Relaxed structures from a DFT study of one Xe atom on free-standing monolayer h-BN with a ten-atom hole (two fused rings) whose 8 rim atoms each carry one H; the relaxed defect's two sides differ

They can include metastable forms, forms that only their symmetry keeps from distorting, and reference structures, such as a clean host or a free molecule. Many lattices were held, and may come from another functional. Learned potentials proposed many of the starting structures, and made any amorphous part.

A sheet (43 B, 8 H, 43 N and 1 Xe atoms), relaxed in r2SCAN+rVV10:
95
Lattice="14.9898 8.6544 0 -14.9898 8.6544 0 0 0 14" pbc="T T F"
H -0.873 1.883 5.141
H 12.921 8.467 5.148
N -3.125 1.803 5.163
B -4.378 2.527 5.201
B -1.885 2.521 5.168
N -1.867 3.948 5.212
N -4.367 3.964 5.215
B -3.116 4.68 5.229
N 10.635 8.296 5.229
B 11.863 9.024 5.177
N 9.373 10.453 5.236
H 0.636 3.01 5.27
N -6.861 3.96 5.315
N 0.638 4.016 5.285
B -5.616 4.685 5.281
B -0.613 4.683 5.26
N -5.611 6.124 5.318
N -3.114 6.121 5.27
N -0.617 6.126 5.293
N 9.375 6.124 5.316
B -4.362 6.843 5.307
B -1.864 6.844 5.295
B 0.636 6.844 5.338
B 8.13 6.845 5.326
B 10.626 6.842 5.276
N -4.362 8.284 5.339
N -1.864 8.284 5.33
N 8.132 8.289 5.302
B -3.113 9.004 5.343
B 6.882 9.009 5.336
B 9.377 9.011 5.254
N 6.88 10.451 5.34
B 8.124 11.174 5.296
B -3.117 13.33 5.346
N -3.161 14.747 5.29
H -2.291 15.252 5.27
N 3.143 3.96 5.406
N 5.637 3.962 5.417
B -8.109 4.681 5.383
B 1.887 4.687 5.351
B 4.391 4.687 5.404
B 6.885 4.683 5.389
N -8.104 6.122 5.411
N 1.889 6.129 5.36
N 4.387 6.127 5.388
N 6.883 6.125 5.364
B -6.859 6.844 5.377
B 3.136 6.848 5.382
B 5.635 6.847 5.374
N -6.859 8.286 5.399
N 0.636 8.286 5.367
N 3.136 8.288 5.394
N 5.634 8.289 5.369
B -8.108 9.007 5.441
B -5.611 9.005 5.375
B -0.613 9.003 5.363
B 1.886 9.006 5.398
B 4.385 9.009 5.392
N -5.61 10.447 5.386
N -3.113 10.445 5.363
N -0.614 10.445 5.396
N 1.885 10.447 5.43
N 4.384 10.45 5.411
N -8.105 10.451 5.436
B -9.35 11.175 5.448
B -6.857 11.171 5.403
B -4.363 11.167 5.37
B -1.864 11.161 5.383
B 0.636 11.163 5.435
B 3.134 11.171 5.443
B 5.632 11.171 5.39
N -6.858 12.614 5.385
N -4.364 12.606 5.358
N -1.859 12.605 5.39
N 5.636 12.611 5.417
B -5.61 13.335 5.352
B -0.616 13.3 5.448
H 2.126 1.942 5.495
B 3.163 2.537 5.465
N -10.592 6.114 5.51
B -9.352 6.842 5.471
N -9.353 8.287 5.485
B -10.606 9.006 5.528
N -10.604 10.459 5.491
N 0.63 12.607 5.478
N 3.135 12.609 5.484
B 1.886 13.336 5.522
B 4.387 13.331 5.473
H -0.619 14.495 5.472
B -11.842 6.836 5.572
N -11.812 8.258 5.598
H -12.684 8.762 5.628
N 1.931 14.753 5.593
H 1.058 15.257 5.621
Xe -4.391 2.758 8.859

A sheet (43 B, 8 H, 43 N and 1 Xe atoms), relaxed in r2SCAN+rVV10:
95
Lattice="14.9898 8.6544 0 -14.9898 8.6544 0 0 0 14" pbc="T T F"
N -11.821 8.265 5.638
H -12.693 8.769 5.6
N 1.921 14.76 5.642
H 1.049 15.264 5.607
N -10.603 6.122 5.747
B -11.852 6.843 5.669
B -10.617 9.013 5.736
B 1.875 13.343 5.743
H 2.116 1.948 5.769
B 3.152 2.543 5.808
N -8.115 6.129 5.847
B -9.364 6.85 5.792
N -9.364 8.295 5.791
B -8.119 9.015 5.85
N -10.615 10.466 5.788
B -9.362 11.182 5.849
B 3.123 11.179 5.843
N 0.619 12.616 5.806
N 3.124 12.617 5.791
N 5.624 12.618 5.843
B -0.626 13.309 5.843
B 4.376 13.339 5.79
H -0.628 14.505 5.819
N -3.134 1.81 5.915
H -0.883 1.89 5.857
B -4.388 2.533 5.933
B -1.895 2.527 5.899
H 0.623 3.017 5.928
N -6.872 3.967 5.904
N -4.377 3.97 5.936
N -1.878 3.955 5.929
N 0.626 4.024 5.931
N 3.132 3.968 5.873
N 5.625 3.969 5.888
B -8.12 4.688 5.864
B -5.626 4.691 5.921
B -3.127 4.687 5.938
B -0.624 4.691 5.932
B 1.876 4.694 5.907
B 4.38 4.694 5.893
B 6.874 4.69 5.918
N -5.622 6.131 5.918
N -3.124 6.128 5.944
N -0.628 6.134 5.935
N 1.878 6.137 5.916
N 4.376 6.134 5.915
N 6.871 6.132 5.934
B -6.871 6.852 5.885
B -4.373 6.85 5.934
B -1.875 6.852 5.94
B 0.625 6.852 5.924
B 3.125 6.855 5.912
B 5.623 6.854 5.925
B 8.119 6.852 5.944
N -6.87 8.294 5.887
N -4.373 8.292 5.935
N -1.875 8.293 5.937
N 0.625 8.294 5.915
N 3.125 8.296 5.905
N 5.623 8.296 5.923
N 8.121 8.296 5.944
N 10.625 8.303 5.942
H 12.911 8.475 5.868
B -5.622 9.013 5.917
B -3.124 9.012 5.938
B -0.624 9.011 5.919
B 1.874 9.014 5.895
B 4.373 9.017 5.902
B 6.871 9.017 5.928
B 9.367 9.019 5.943
B 11.854 9.032 5.908
N -8.117 10.459 5.868
N -5.622 10.455 5.924
N -3.124 10.453 5.936
N -0.625 10.453 5.899
N 1.874 10.455 5.862
N 4.372 10.458 5.875
N 6.869 10.458 5.911
N 9.363 10.46 5.936
B -6.869 11.178 5.909
B -4.374 11.175 5.936
B -1.875 11.169 5.916
B 0.625 11.172 5.856
B 5.621 11.179 5.877
B 8.114 11.181 5.919
N -6.87 12.621 5.927
N -4.375 12.614 5.945
N -1.869 12.614 5.91
B -5.621 13.342 5.944
B -3.127 13.337 5.945
N 9.364 6.131 5.951
B 10.615 6.849 5.956
N -3.172 14.755 5.973
H -2.301 15.261 5.974
Xe -14.62 8.461 8.4

A sheet (43 B, 8 H, 43 N and 1 Xe atoms), relaxed in r2SCAN+rVV10:
95
Lattice="14.9898 8.6544 0 -14.9898 8.6544 0 0 0 14" pbc="T T F"
Xe 14.735 8.799 5.504
H 1.045 15.265 7.548
B -11.856 6.844 7.621
N -11.826 8.267 7.596
H -12.699 8.77 7.556
N 1.917 14.76 7.589
N -10.607 6.123 7.705
B -10.623 9.016 7.705
B 1.869 13.344 7.695
H 2.105 1.952 7.784
B 3.143 2.546 7.828
N -8.121 6.132 7.846
B -9.369 6.852 7.763
N -9.369 8.298 7.758
B -8.125 9.018 7.831
N -10.623 10.469 7.777
N 1.866 10.456 7.849
B 0.617 11.174 7.835
B 3.116 11.18 7.827
N 0.611 12.618 7.762
N 3.118 12.618 7.752
N 5.618 12.62 7.848
B -0.634 13.312 7.814
B 4.371 13.34 7.762
H -0.638 14.508 7.771
N 3.122 3.968 7.928
N 5.617 3.972 7.916
B -8.127 4.691 7.89
B 4.371 4.695 7.937
B -6.877 6.855 7.899
N -6.876 8.297 7.881
N 3.117 8.297 7.933
B -5.629 9.017 7.924
B -0.632 9.014 7.946
B 1.866 9.016 7.911
B 4.366 9.019 7.932
N -8.123 10.463 7.86
N -5.628 10.459 7.931
N -0.632 10.456 7.895
N 4.365 10.459 7.885
B -9.369 11.185 7.851
B -6.876 11.183 7.92
B -1.882 11.174 7.92
B 5.614 11.181 7.905
N -1.876 12.619 7.916
N -6.88 3.971 7.987
B -5.635 4.695 8.03
B 1.866 4.695 8.007
B 6.866 4.693 7.968
N -5.629 6.134 7.977
N 1.869 6.138 7.992
N 4.368 6.136 7.966
N 6.864 6.135 8.011
B -4.38 6.854 8.001
B -1.882 6.855 8.043
B 0.617 6.854 8.007
B 3.117 6.857 7.962
B 5.615 6.856 7.987
N -4.38 8.295 7.964
N -1.882 8.296 7.987
N 0.617 8.295 7.953
N 5.615 8.298 7.981
B -3.131 9.016 7.967
B 6.863 9.019 8.019
N -3.131 10.457 7.95
N 6.861 10.461 7.989
B -4.381 11.18 7.957
B 8.105 11.185 8.037
N -6.877 12.625 7.97
N -4.381 12.619 7.995
B -5.628 13.346 8.02
B -3.133 13.343 8.006
H 0.616 3.019 8.136
N -4.387 3.975 8.128
N 0.618 4.025 8.104
B -3.136 4.693 8.138
B -0.633 4.694 8.139
N -3.132 6.132 8.063
N -0.636 6.136 8.069
N 9.357 6.135 8.087
B 8.111 6.855 8.066
N 8.112 8.299 8.084
N 9.352 10.465 8.137
N -3.177 14.759 8.108
H -2.306 15.264 8.136
B -4.399 2.539 8.193
N -1.888 3.962 8.219
B 10.608 6.853 8.152
N 10.614 8.307 8.232
B 9.357 9.022 8.152
N -3.15 1.818 8.322
B -1.911 2.539 8.354
B 11.835 9.039 8.36
H -0.902 1.911 8.492
H 12.884 8.48 8.496
